Relaxed structures: P63/mmc Mo2GaC(0001) on Pmc21 InGaN2(100) [wurtzite (11-20)]

4 cells of Mo2GaC(0001) on 1 of InGaN2(100), with [1-100] along [001]; the film is strained by +3.3% and −4.0% in the plane and +0.7% along its normal. The learned potential PET-MAD placed the film on the substrate, for up to three pairs of terminations. DFT then relaxed up to 6 Å on each side of the interface, with the rest of the substrate held and the rest of the film rigid, and the same atoms of each slab alone.

The strained slab of P63/mmc Mo2GaC(0001) alone (8 C, 8 Ga and 16 Mo atoms), relaxed in r2SCAN+rVV10:
32
Lattice="5.4497 0 0 0 5.8485 0 0 0 25.6" pbc="T T F"
Mo 4.685 0.633 7.35
Mo 1.957 2.096 7.349
Mo 4.685 3.557 7.35
Mo 1.957 5.019 7.349
C 1.036 0.633 8.454
C 3.759 2.095 8.454
C 1.036 3.558 8.454
C 3.759 5.02 8.454
Mo 2.861 0.633 9.66
Mo 0.138 2.095 9.657
Mo 2.862 3.558 9.66
Mo 0.138 5.019 9.657
Ga 4.623 0.633 11.748
Ga 1.898 2.095 11.748
Ga 4.623 3.557 11.748
Ga 1.898 5.019 11.748
Mo 2.83 0.634 13.852
Mo 0.105 2.096 13.852
Mo 2.83 3.559 13.852
Mo 0.105 5.021 13.852
C 1.049 0.634 15.047
C 3.774 2.096 15.047
C 1.049 3.558 15.047
C 3.774 5.02 15.047
Mo 4.725 0.636 16.223
Mo 2 2.098 16.223
Mo 4.725 3.56 16.223
Mo 2 5.022 16.223
Ga 2.911 0.638 18.319
Ga 0.186 2.1 18.319
Ga 2.911 3.562 18.319
Ga 0.186 5.024 18.319

The interface (8 C, 22 Ga, 14 In, 16 Mo and 28 N atoms), relaxed in r2SCAN+rVV10:
88
Lattice="5.4497 0 0 0 5.8485 0 0 0 48" pbc="T T F"
N 4.89 1.085 6.585
N 2.165 4.765 6.586
In 2.839 0.889 6.694
In 0.112 4.96 6.691
Ga 0.002 1.978 8.203
N 1.946 2.096 8.195
N 4.671 3.754 8.194
Ga 2.727 3.872 8.203
In 2.729 1.014 9.902
N 4.904 1.08 9.902
In 0.004 4.834 9.902
N 2.178 4.769 9.903
Ga 0.007 1.987 11.563
N 1.951 2.085 11.563
N 4.676 3.763 11.563
Ga 2.732 3.862 11.563
In 2.726 1.012 13.233
N 4.896 1.078 13.233
In 0.001 4.837 13.233
N 2.172 4.771 13.233
Ga 0.007 1.987 14.904
N 1.951 2.085 14.904
N 4.676 3.763 14.904
Ga 2.732 3.862 14.904
In 2.726 1.012 16.574
N 4.896 1.078 16.574
In 0.001 4.837 16.574
N 2.172 4.771 16.574
Ga 0.007 1.987 18.245
N 1.951 2.085 18.245
N 4.676 3.763 18.245
Ga 2.732 3.862 18.245
In 2.726 1.012 19.915
N 4.896 1.078 19.915
In 0.001 4.837 19.915
N 2.172 4.771 19.915
Ga 0.007 1.987 21.586
N 1.951 2.085 21.586
N 4.676 3.763 21.586
Ga 2.732 3.862 21.586
In 2.726 1.012 23.256
N 4.896 1.078 23.256
In 0.001 4.837 23.256
N 2.172 4.771 23.256
Ga 0.015 1.991 24.898
N 1.958 2.087 24.945
N 4.683 3.763 24.947
Ga 2.74 3.858 24.898
N 4.872 1.029 26.505
N 2.148 4.82 26.505
In 2.716 1.042 26.656
In 5.442 4.808 26.658
Ga 5.378 1.84 28.186
Ga 2.653 4.013 28.188
N 1.877 2.19 28.256
N 4.603 3.662 28.26
Mo 1.817 2.138 30.272
Mo 4.537 3.691 30.277
Mo 4.566 0.729 30.46
Mo 1.847 5.102 30.469
C 0.902 0.768 31.549
C 3.63 2.208 31.472
C 0.902 3.618 31.466
C 3.63 5.061 31.557
Mo 2.717 0.723 32.71
Mo 5.449 2.229 32.703
Mo 2.721 3.599 32.706
Mo 5.444 5.106 32.706
Ga 4.484 0.72 34.801
Ga 1.759 2.182 34.801
Ga 4.484 3.644 34.801
Ga 1.759 5.107 34.801
Mo 2.691 0.722 36.905
Mo 5.415 2.184 36.905
Mo 2.691 3.646 36.905
Mo 5.415 5.108 36.905
C 0.91 0.722 38.1
C 3.635 2.184 38.1
C 0.91 3.646 38.1
C 3.635 5.108 38.1
Mo 4.586 0.724 39.276
Mo 1.861 2.186 39.276
Mo 4.586 3.648 39.276
Mo 1.861 5.11 39.276
Ga 2.772 0.725 41.372
Ga 0.048 2.188 41.372
Ga 2.772 3.65 41.372
Ga 0.048 5.112 41.372

The interface (8 C, 22 Ga, 14 In, 16 Mo and 28 N atoms), relaxed in r2SCAN+rVV10:
88
Lattice="5.4497 0 0 0 5.8485 0 0 0 48" pbc="T T F"
N 4.89 1.085 6.674
N 2.165 4.765 6.674
In 2.839 0.889 6.782
In 0.112 4.96 6.779
Ga 0.002 1.978 8.291
N 1.946 2.096 8.284
N 4.671 3.754 8.282
Ga 2.727 3.872 8.291
In 2.729 1.014 9.991
N 4.904 1.08 9.99
In 0.004 4.834 9.99
N 2.178 4.769 9.991
Ga 0.007 1.987 11.651
N 1.951 2.085 11.651
N 4.676 3.763 11.651
Ga 2.732 3.862 11.651
In 2.726 1.012 13.322
N 4.896 1.078 13.322
In 0.001 4.837 13.322
N 2.172 4.771 13.322
Ga 0.007 1.987 14.992
N 1.951 2.085 14.992
N 4.676 3.763 14.992
Ga 2.732 3.862 14.992
In 2.726 1.012 16.663
N 4.896 1.078 16.663
In 0.001 4.837 16.663
N 2.172 4.771 16.663
Ga 0.007 1.987 18.333
N 1.951 2.085 18.333
N 4.676 3.763 18.333
Ga 2.732 3.862 18.333
In 2.726 1.012 20.004
N 4.896 1.078 20.004
In 0.001 4.837 20.004
N 2.172 4.771 20.004
Ga 0.007 1.987 21.674
N 1.951 2.085 21.674
N 4.676 3.763 21.674
Ga 2.732 3.862 21.674
In 2.726 1.012 23.345
N 4.896 1.078 23.345
In 0.001 4.837 23.345
N 2.172 4.771 23.345
Ga 0.011 1.99 24.981
N 1.956 2.083 25.044
N 4.681 3.766 25.044
Ga 2.735 3.858 24.981
N 4.861 1.034 26.575
N 2.136 4.814 26.575
In 2.699 1.039 26.766
In 5.424 4.81 26.766
Ga 5.373 1.869 28.23
Ga 2.648 3.979 28.231
N 1.874 2.176 28.417
N 4.599 3.672 28.417
Ga 4.75 0.769 30.33
Ga 2.088 2.011 30.33
Ga 4.814 3.838 30.329
Ga 2.026 5.079 30.33
Mo 1.13 0.712 32.422
Mo 3.842 2.206 32.4
Mo 1.117 3.641 32.4
Mo 3.855 5.136 32.422
C 2.918 0.743 33.593
C 0.18 2.193 33.585
C 2.905 3.654 33.585
C 0.193 5.104 33.593
Mo 4.708 0.738 34.781
Mo 1.98 2.19 34.782
Mo 4.705 3.658 34.782
Mo 1.983 5.109 34.781
Ga 1.046 0.729 36.865
Ga 3.771 2.191 36.865
Ga 1.046 3.653 36.865
Ga 3.771 5.115 36.865
Mo 4.712 0.733 38.96
Mo 1.987 2.195 38.96
Mo 4.712 3.657 38.96
Mo 1.987 5.119 38.96
C 2.899 0.734 40.203
C 0.174 2.196 40.203
C 2.899 3.659 40.203
C 0.174 5.121 40.203
Mo 1.093 0.733 41.316
Mo 3.818 2.195 41.316
Mo 1.093 3.657 41.316
Mo 3.818 5.119 41.316

The strained slab of P63/mmc Mo2GaC(0001) alone (8 C, 8 Ga and 16 Mo atoms), relaxed in r2SCAN+rVV10:
32
Lattice="5.4497 0 0 0 5.8485 0 0 0 25.6" pbc="T T F"
Ga 4.774 0.731 7.259
Ga 2.049 2.188 7.258
Ga 4.777 3.647 7.259
Ga 2.055 5.114 7.26
Mo 1.079 0.725 9.421
Mo 3.803 2.187 9.423
Mo 1.079 3.649 9.421
Mo 3.805 5.111 9.421
C 2.869 0.725 10.588
C 0.144 2.187 10.588
C 2.869 3.65 10.588
C 0.145 5.112 10.588
Mo 4.665 0.725 11.769
Mo 1.94 2.187 11.769
Mo 4.666 3.65 11.769
Mo 1.941 5.111 11.769
Ga 1.007 0.724 13.861
Ga 3.732 2.186 13.861
Ga 1.007 3.648 13.861
Ga 3.732 5.11 13.861
Mo 4.673 0.728 15.957
Mo 1.948 2.19 15.957
Mo 4.673 3.652 15.957
Mo 1.948 5.114 15.957
C 2.86 0.729 17.199
C 0.135 2.191 17.199
C 2.86 3.653 17.199
C 0.135 5.115 17.199
Mo 1.055 0.727 18.312
Mo 3.779 2.189 18.312
Mo 1.055 3.652 18.312
Mo 3.779 5.114 18.312
